Relaxed point defects in W3Ge4 (I4/mmm)

Each is one defect in a periodic cell, named by the atoms that it adds and removes. Nearby atoms may have rearranged, and its site needn't be the most stable one. Unless it was free, the lattice is the bulk crystal's, which may come from another functional.

One W vacancy (Ge36W26), relaxed in r2SCAN:
62
Lattice="9.8461 0 0 -4.9231 -4.9231 9.8204 0 -19.6922 19.6408" pbc="T T T"
W 3.287 0 0
W 6.559 0 0
W 0 -3.277 5.744
W 3.279 -3.279 5.733
W 6.567 -3.279 5.733
Ge 4.923 -4.923 6.891
Ge -1.635 -4.923 6.965
Ge 1.635 -4.923 6.965
Ge 0 -6.571 8.474
Ge 3.329 -6.517 8.509
Ge 6.517 -6.517 8.509
W -1.637 -8.209 9.82
W 1.637 -8.209 9.82
W 4.923 -8.21 9.82
Ge -3.329 -6.517 11.132
Ge 3.329 -6.517 11.132
Ge 0 -9.846 11.151
Ge 3.275 -9.846 11.167
Ge 6.571 -9.846 11.167
Ge 0 -6.571 11.167
Ge 1.656 -11.502 12.641
Ge 8.19 -11.502 12.641
Ge -1.656 -8.19 12.641
Ge 1.656 -8.19 12.641
Ge 4.923 -11.481 12.676
Ge 4.923 -8.212 12.676
W 0 -13.123 13.896
W 3.279 -13.125 13.908
W 6.567 -13.125 13.908
W -3.277 -9.846 13.896
W 0 -9.846 13.891
W 3.277 -9.846 13.896
W 1.646 -14.769 15.565
W 4.923 -14.769 15.57
W 8.2 -14.769 15.565
W -1.644 -11.49 15.553
W 1.644 -11.49 15.553
W 4.923 -11.492 15.565
Ge 0 -16.404 16.785
Ge 3.267 -16.425 16.82
Ge 6.579 -16.425 16.82
Ge -3.267 -13.113 16.82
Ge 0 -13.135 16.785
Ge 3.267 -13.113 16.82
Ge 1.594 -18.098 18.329
Ge 8.252 -18.098 18.329
Ge 4.923 -18.045 18.294
Ge -1.648 -14.769 18.294
Ge 1.648 -14.769 18.294
Ge 4.923 -14.769 18.31
W -3.286 -16.406 19.641
W 0 -16.405 19.641
W 3.286 -16.406 19.641
Ge -1.594 -18.098 20.952
Ge 1.594 -18.098 20.952
Ge 4.923 -18.045 20.988
Ge 3.288 -19.692 22.496
Ge 6.558 -19.692 22.496
Ge 0 -19.692 22.571
W -1.644 -21.336 23.729
W 1.644 -21.336 23.729
W 4.923 -21.338 23.717

One Ge vacancy (Ge35W27), relaxed in r2SCAN:
62
Lattice="9.8461 0 0 -4.9231 -4.9231 9.8204 0 -19.6922 19.6408" pbc="T T T"
W 0 -3.283 5.729
W 3.269 -3.269 5.741
W 6.577 -3.269 5.741
Ge -1.629 -4.923 6.993
Ge 1.629 -4.923 6.993
Ge 4.923 -4.923 6.953
Ge 0 -6.617 8.483
Ge 3.282 -6.564 8.458
Ge 6.564 -6.564 8.458
W 4.923 -8.213 9.819
W -1.633 -4.923 9.819
W 1.633 -4.923 9.819
W -1.694 -8.152 9.852
W 1.694 -8.152 9.852
Ge 0 -9.846 10.847
Ge 3.283 -9.846 11.175
Ge 6.563 -9.846 11.175
Ge -3.273 -6.573 11.164
Ge 0 -6.563 11.175
Ge 3.273 -6.573 11.164
Ge 1.612 -11.458 12.634
Ge 8.234 -11.458 12.634
Ge -1.612 -8.234 12.634
Ge 1.612 -8.234 12.634
Ge 4.923 -11.485 12.663
Ge 4.923 -8.208 12.663
W 0 -13.129 13.922
W 3.271 -13.118 13.921
W 6.575 -13.118 13.921
W -3.283 -9.846 13.922
W 0 -9.846 13.912
W 3.283 -9.846 13.922
W 4.923 -14.769 15.423
W 1.64 -14.769 15.549
W 8.206 -14.769 15.549
W 4.923 -11.486 15.549
W -1.654 -11.501 15.561
W 1.654 -11.501 15.561
Ge 0 -16.398 16.813
Ge 0 -13.14 16.813
Ge 3.373 -16.32 16.872
Ge 6.473 -16.32 16.872
Ge -3.373 -13.219 16.872
Ge 3.373 -13.219 16.872
Ge 1.641 -18.051 18.278
Ge 8.205 -18.051 18.278
Ge 4.923 -17.998 18.303
Ge -1.694 -14.769 18.303
Ge 1.694 -14.769 18.303
W 0 -16.402 19.639
W 0 -19.692 19.651
W -3.229 -16.463 19.673
W 3.229 -16.463 19.673
Ge 4.923 -18.052 20.995
Ge -1.65 -18.042 20.985
Ge 1.65 -18.042 20.985
Ge 0 -19.692 22.469
Ge 3.285 -19.692 22.483
Ge 6.561 -19.692 22.483
W -1.652 -21.344 23.742
W 1.652 -21.344 23.742
W 4.923 -21.333 23.743
